Relaxed structures from a DFT study of interstitial F in amorphous In2O3

They can include metastable forms and reference structures, such as a clean host or a free molecule. Learned potentials proposed many of the starting structures, and made any amorphous part.

A periodic cell (FIn72O108, charge -1), relaxed in r2SCAN:
181
Lattice="13.4489 0 0 0 13.4489 0 0 0 13.4489" pbc="T T T"
In 5.15 0.633 0.12
O 9.4 6.706 0.055
O 8.999 3.872 0.229
In 5.069 10.287 0.339
In 2.24 12.566 0.344
O 4.083 6.459 0.395
In 2.436 7.697 0.369
In 13.281 10.483 0.429
O 9.775 0.624 0.502
O 6.893 1.564 0.671
In 10.714 8.334 0.855
O 12.284 1.712 0.965
O 7.025 7.494 1.121
In 8.577 11.946 1.119
O 3.372 0.69 1.154
In 10.322 2.618 1.228
In 7.937 5.478 1.216
In 11.682 13.153 1.213
O 1.407 9.261 1.331
O 6.999 10.508 1.267
O 3.6 11.384 1.294
O 1.05 6.434 1.442
In 2.12 2.282 1.548
O 0.421 12.368 1.488
In 12.696 5.09 1.631
O 3.518 3.88 1.698
O 4.274 8.842 1.698
O 10.435 11.617 1.943
O 11.609 6.803 2.047
O 12.258 9.478 1.984
O 0.688 3.68 2.219
In 5.081 6.999 2.16
O 6.159 5.076 2.494
In 7.531 9.018 2.618
In 7.415 1.388 2.732
O 9.582 8.701 2.716
O 11.366 3.759 2.788
In 0.002 7.917 2.823
In 2.845 10.027 2.755
O 7.777 12.851 2.789
O 8.948 2.665 2.874
In 1.998 5.185 2.982
O 8.85 5.647 3.191
O 1.341 1.3 3.299
In 12.808 2.306 3.263
O 11.972 0.336 3.432
In 4.77 3.727 3.39
In 11.028 10.256 3.465
O 5.598 1.884 3.599
O 3.547 6.433 3.561
In 0.554 12.792 3.595
O 0.172 5.945 3.805
O 6.392 7.64 3.847
In 10.395 6.98 3.855
O 1.4 8.783 4.133
O 2.122 11.547 4.088
O 2.893 3.656 4.418
In 9.833 3.825 4.361
In 7.034 5.736 4.367
O 11.85 8.449 4.492
O 7.352 10.059 4.482
O 12.715 11.292 4.492
O 3.932 9.635 4.561
In 7.653 12.18 4.788
O 9.815 11.275 4.868
O 5.543 12.516 4.872
O 13.332 3.097 5.216
In 2.929 7.707 5.182
In 11.391 12.794 5.25
In 1.796 1.957 5.31
O 5.51 4.486 5.272
O 10.94 5.415 5.33
O 7.744 0.812 5.364
In 5.723 9.082 5.436
In 5.581 1.021 5.507
In 3.702 11.817 5.485
In 0.804 10.175 5.603
O 0.296 0.248 5.671
O 10.465 2.258 5.659
O 8.205 4.64 5.735
In 13.182 5.269 5.689
O 9.48 7.736 5.716
O 3.407 0.566 6.067
O 1.96 5.976 6.143
In 8.799 9.703 6.101
O 4.747 7.377 6.233
In 3.538 4.642 6.263
In 11.505 8.322 6.589
O 4.777 10.645 6.94
O 2.032 11.377 6.878
O 7.846 11.437 6.897
In 9.075 1.26 6.976
In 12.062 2.576 6.963
In 9.376 5.905 7.011
O 2.092 8.661 6.978
O 2.447 2.96 7.092
O 12.887 6.852 7.057
O 12.807 9.867 7.052
O 10.561 13.055 7.068
In 6.639 4.03 7.169
O 7.116 8.723 7.166
O 5.553 2.144 7.275
In 0.987 13.119 7.535
O 13.049 4.314 7.693
O 4.855 5.029 7.85
O 10.175 10.008 7.812
In 1.381 6.986 8.007
In 5.727 7.15 8.026
In 3.683 1.46 8.132
O 0.025 1.557 8.223
O 8.092 2.861 8.163
O 7.475 5.888 8.155
In 3.2 9.971 8.175
In 6.456 10.511 8.226
O 10.359 4.564 8.307
O 10.442 7.32 8.257
O 10.729 1.807 8.467
In 9.298 11.966 8.478
O 8.121 0.214 8.587
In 1.112 3.371 8.825
In 11.901 5.771 8.93
In 12.203 10.455 8.911
O 5.07 8.966 9.019
O 2.416 13.432 9.025
O 2.262 5.342 9.082
O 13.15 12.309 9.066
In 6.78 1.632 9.363
In 9.282 8.628 9.411
In 11.969 0.64 9.672
O 2.965 2.766 9.694
In 9.664 3.107 9.663
O 0.108 6.782 9.684
F 2.691 8.138 9.659
O 8.192 10.441 9.716
O 4.931 0.91 9.773
In 4.202 4.582 9.821
O 5.832 11.672 9.796
O 2.814 10.964 10.009
O 6.153 3.713 10.168
O 5.337 6.464 10.198
O 0.152 9.589 10.176
In 7.283 5.541 10.306
O 10.483 12.551 10.309
O 10.946 9.48 10.373
In 4.166 12.581 10.489
O 0.211 3.877 10.737
O 8.06 7.491 10.732
In 1.143 12.6 10.696
O 8.851 4.413 11.042
In 1.357 5.62 11.045
O 11.288 6.333 10.959
In 4.905 8.32 10.971
O 8.019 1.648 11.139
In 12.544 8.007 11.133
O 13.403 0.778 11.179
O 10.934 2.064 11.236
In 1.886 9.492 11.245
In 7.06 11.282 11.377
In 2.879 2.206 11.656
O 3.146 4.629 11.702
In 9.611 0.482 11.846
O 2.817 0.032 11.862
In 10.544 10.799 11.951
O 1.218 7.486 12.059
O 6.306 9.421 12.14
In 12.886 2.531 12.326
In 10.296 5.188 12.354
O 3.597 9.065 12.375
O 1.259 11.228 12.388
O 8.667 12.07 12.415
In 7.286 3.026 12.5
O 5.417 12.241 12.528
O 4.767 2.478 12.586
In 7.926 8.133 12.741
O 12.095 9.02 12.848
O 6.55 4.907 12.988
O 11.919 11.917 12.953
O 1.423 2.452 13.064
O 9.358 9.559 13.188
O 11.883 4.228 13.325
In 4.484 4.521 13.328

A periodic cell (FIn72O108, charge -1), relaxed in HSE06:
181
Lattice="13.4489 0 0 0 13.4489 0 0 0 13.4489" pbc="T T T"
In 5.129 0.64 0.097
O 9.406 6.687 0.053
O 9.008 3.868 0.25
In 2.388 7.66 0.343
In 2.24 12.549 0.334
In 5.105 10.3 0.353
In 13.3 10.451 0.432
O 9.772 0.607 0.484
O 4.034 6.446 0.454
O 6.85 1.571 0.697
In 10.736 8.311 0.848
O 12.255 1.699 0.955
O 3.352 0.683 1.126
O 7.039 7.493 1.109
In 8.594 11.984 1.135
In 10.308 2.592 1.246
In 7.934 5.488 1.221
In 11.7 13.138 1.201
O 1.449 9.245 1.33
O 7.05 10.521 1.26
O 3.598 11.369 1.267
In 2.116 2.28 1.541
O 1.016 6.431 1.458
O 0.425 12.354 1.491
In 12.683 5.078 1.625
O 3.517 3.861 1.709
O 4.391 8.896 1.752
O 12.276 9.462 1.992
O 10.441 11.642 1.968
O 11.606 6.787 2.064
O 0.685 3.684 2.215
In 5.073 7.011 2.173
O 6.145 5.093 2.509
In 7.53 9.021 2.61
In 7.397 1.397 2.736
O 9.582 8.696 2.695
In 2.875 10.021 2.748
O 11.366 3.737 2.784
O 7.786 12.872 2.804
O 8.956 2.635 2.895
In 13.446 7.898 2.851
In 1.988 5.185 2.986
O 8.841 5.642 3.191
O 1.337 1.307 3.287
In 12.818 2.307 3.269
In 4.765 3.739 3.403
In 11.03 10.239 3.449
O 11.988 0.341 3.452
O 5.62 1.919 3.635
O 3.516 6.457 3.552
In 0.563 12.796 3.604
O 0.184 5.939 3.831
In 10.378 6.986 3.85
O 6.407 7.642 3.844
O 1.388 8.785 4.147
O 2.133 11.547 4.069
O 2.893 3.662 4.426
In 9.83 3.834 4.359
In 7.025 5.74 4.363
O 11.837 8.444 4.486
O 7.346 10.061 4.48
O 12.712 11.305 4.504
O 3.919 9.637 4.575
In 7.625 12.175 4.789
O 9.81 11.241 4.853
O 5.528 12.524 4.869
O 13.33 3.093 5.216
In 2.92 7.71 5.19
In 11.337 12.761 5.21
In 1.809 1.951 5.306
O 5.497 4.517 5.273
O 10.925 5.429 5.316
O 7.737 0.783 5.4
In 5.716 9.087 5.422
In 5.586 1.02 5.518
In 3.693 11.823 5.484
In 0.798 10.179 5.601
O 0.384 0.267 5.67
O 10.447 2.305 5.686
O 8.193 4.667 5.736
In 13.166 5.257 5.694
O 9.487 7.759 5.72
O 3.432 0.573 6.073
In 8.788 9.712 6.114
O 1.969 5.978 6.157
O 4.74 7.404 6.23
In 3.532 4.638 6.271
In 11.507 8.313 6.575
O 4.765 10.666 6.949
O 2.019 11.374 6.865
O 7.838 11.44 6.904
In 9.073 1.272 6.98
In 12.077 2.552 6.952
In 9.365 5.928 7.003
O 2.088 8.653 6.993
O 12.803 9.845 7.049
O 10.542 13.072 7.027
O 2.446 2.955 7.089
O 12.877 6.838 7.054
O 7.096 8.743 7.146
In 6.631 4.045 7.168
O 5.549 2.177 7.252
In 0.989 13.116 7.542
O 13.032 4.298 7.694
O 4.848 5.047 7.845
O 10.175 10.041 7.827
In 1.378 6.976 8.003
In 5.716 7.16 8.013
In 3.69 1.47 8.122
O 7.465 5.908 8.137
O 0.02 1.549 8.227
O 8.091 2.875 8.17
O 10.434 7.349 8.247
In 3.199 9.969 8.162
In 6.445 10.513 8.225
O 10.336 4.617 8.32
O 10.742 1.823 8.464
In 9.292 11.979 8.469
O 8.15 0.241 8.612
In 1.115 3.364 8.815
In 11.893 5.796 8.909
In 12.233 10.433 8.912
O 5.07 8.957 9.011
O 2.411 13.442 9.02
O 2.262 5.331 9.076
O 13.147 12.302 9.069
In 6.793 1.658 9.379
In 9.306 8.657 9.43
In 9.682 3.137 9.639
In 11.957 0.643 9.674
O 4.961 0.871 9.698
O 2.976 2.766 9.695
O 0.107 6.765 9.671
F 2.693 8.138 9.656
O 8.191 10.45 9.717
In 4.211 4.593 9.818
O 5.809 11.622 9.823
O 2.812 10.964 9.988
O 6.153 3.737 10.131
O 5.362 6.477 10.201
O 0.162 9.559 10.182
In 7.302 5.547 10.268
O 10.469 12.576 10.318
O 10.968 9.503 10.386
In 4.159 12.587 10.459
O 0.254 3.845 10.741
O 8.093 7.487 10.733
In 1.141 12.618 10.695
O 8.848 4.408 11.04
In 1.363 5.602 11.022
O 11.305 6.321 10.955
In 4.916 8.332 10.961
In 12.562 7.988 11.14
O 13.368 0.763 11.188
O 7.956 1.629 11.194
O 10.907 2.068 11.22
In 1.903 9.497 11.233
In 7.056 11.278 11.385
In 2.855 2.218 11.653
O 3.163 4.65 11.696
O 2.819 0.031 11.84
In 9.582 0.492 11.831
In 10.528 10.822 11.942
O 1.223 7.45 12.035
O 6.314 9.416 12.148
In 12.877 2.531 12.321
In 10.297 5.186 12.346
O 3.594 9.03 12.364
O 1.257 11.229 12.375
O 8.666 12.059 12.42
O 5.43 12.252 12.538
O 4.725 2.475 12.584
In 7.308 3.022 12.555
In 7.946 8.13 12.737
O 12.159 8.946 12.88
O 6.529 4.862 13.048
O 11.92 11.86 12.982
O 1.409 2.441 13.064
O 9.408 9.518 13.148
O 11.892 4.237 13.307
In 4.466 4.52 13.34
